Relaxed structures: PbGeTeO6

In PbGeTeO6, every Te atom was replaced by S or Se. Each began in the structure of PbGeTeO6, and the atoms and the lattice relaxed within its symmetry.

PbGeTeO6 (P312), relaxed in r2SCAN (VASP):
{"group": "P312", "cell": {"a": 5.103, "c": 5.475}, "sites": [["Ge", "1d", "1/3", "2/3", 0.5], ["O", "6l", 0.0034, 0.3837, 0.6962], ["Pb", "1a", 0, 0, 0], ["Te", "1f", "2/3", "1/3", 0.5]]}

PbGeTeO6 (P312), relaxed in PBEsol (VASP):
{"group": "P312", "cell": {"a": 5.123, "c": 5.432}, "sites": [["Ge", "1d", "1/3", "2/3", 0.5], ["O", "6l", 0.0048, 0.3842, 0.6998], ["Pb", "1a", 0, 0, 0], ["Te", "1f", "2/3", "1/3", 0.5]]}

PbGeTeO6 (P312), relaxed in AM05 (Quantum ESPRESSO):
{"group": "P312", "cell": {"a": 5.14, "c": 5.473}, "sites": [["Ge", "1d", "1/3", "2/3", 0.5], ["O", "6l", 0.0061, 0.3851, 0.6989], ["Pb", "1a", 0, 0, 0], ["Te", "1f", "2/3", "1/3", 0.5]]}

PbGeTeO6 (P312), relaxed in MS2 (GPAW):
{"group": "P312", "cell": {"a": 5.097, "c": 5.464}, "sites": [["Ge", "1d", "1/3", "2/3", 0.5], ["O", "6l", 0.0025, 0.3828, 0.6974], ["Pb", "1a", 0, 0, 0], ["Te", "1f", "2/3", "1/3", 0.5]]}

PbGeSO6 (P312), relaxed in PBEsol (VASP):
{"group": "P312", "cell": {"a": 4.786, "c": 5.437}, "sites": [["Ge", "1d", "1/3", "2/3", 0.5], ["O", "6l", 0.3983, 0.0318, 0.6815], ["Pb", "1a", 0, 0, 0], ["S", "1f", "2/3", "1/3", 0.5]]}

PbGeSO6 (P312), relaxed in AM05 (Quantum ESPRESSO):
{"group": "P312", "cell": {"a": 4.787, "c": 5.469}, "sites": [["Ge", "1d", "1/3", "2/3", 0.5], ["O", "6l", 0.399, 0.0323, 0.68], ["Pb", "1a", 0, 0, 0], ["S", "1f", "2/3", "1/3", 0.5]]}

PbGeSO6 (P312), relaxed in HSE06 (VASP):
{"group": "P312", "cell": {"a": 4.751, "c": 5.492}, "sites": [["Ge", "1d", "1/3", "2/3", 0.5], ["O", "6l", 0.3987, 0.0332, 0.6765], ["Pb", "1a", 0, 0, 0], ["S", "1f", "2/3", "1/3", 0.5]]}

PbGeSeO6 (P312), relaxed in PBEsol (VASP):
{"group": "P312", "cell": {"a": 4.948, "c": 5.448}, "sites": [["Ge", "1d", "1/3", "2/3", 0.5], ["O", "6l", 0.3892, 0.0119, 0.6926], ["Pb", "1a", 0, 0, 0], ["Se", "1f", "2/3", "1/3", 0.5]]}

PbGeSeO6 (P312), relaxed in AM05 (Quantum ESPRESSO):
{"group": "P312", "cell": {"a": 4.944, "c": 5.484}, "sites": [["Ge", "1d", "1/3", "2/3", 0.5], ["O", "6l", 0.3903, 0.0131, 0.6906], ["Pb", "1a", 0, 0, 0], ["Se", "1f", "2/3", "1/3", 0.5]]}

PbGeSeO6 (P312), relaxed in MS2 (GPAW):
{"group": "P312", "cell": {"a": 4.938, "c": 5.476}, "sites": [["Ge", "1d", "1/3", "2/3", 0.5], ["O", "6l", 0.3888, 0.0127, 0.691], ["Pb", "1a", 0, 0, 0], ["Se", "1f", "2/3", "1/3", 0.5]]}

PbGeSeO6 (P312), held on the lattice of PbGeTeO6, relaxed in r2SCAN (VASP):
{"group": "P312", "cell": {"a": 5.103, "c": 5.475}, "sites": [["Ge", "1d", "1/3", "2/3", 0.5], ["O", "6l", 0.3946, 0.0138, 0.6896], ["Pb", "1a", 0, 0, 0], ["Se", "1f", "2/3", "1/3", 0.5]]}

PbGeSeO6 (P312), held on the lattice of PbGeTeO6, relaxed in PBEsol (VASP):
{"group": "P312", "cell": {"a": 5.123, "c": 5.432}, "sites": [["Ge", "1d", "1/3", "2/3", 0.5], ["O", "6l", 0.3942, 0.0131, 0.6927], ["Pb", "1a", 0, 0, 0], ["Se", "1f", "2/3", "1/3", 0.5]]}

PbGeSeO6 (P312), held on the lattice of PbGeTeO6, relaxed in AM05 (Quantum ESPRESSO):
{"group": "P312", "cell": {"a": 5.14, "c": 5.474}, "sites": [["Ge", "1d", "1/3", "2/3", 0.5], ["O", "6l", 0.3959, 0.0143, 0.6907], ["Pb", "1a", 0, 0, 0], ["Se", "1f", "2/3", "1/3", 0.5]]}

PbGeSeO6 (P312), held on the lattice of PbGeTeO6, relaxed in HSE06 (VASP):
{"group": "P312", "cell": {"a": 5.089, "c": 5.507}, "sites": [["Ge", "1d", "1/3", "2/3", 0.5], ["O", "6l", 0.3956, 0.0155, 0.6863], ["Pb", "1a", 0, 0, 0], ["Se", "1f", "2/3", "1/3", 0.5]]}
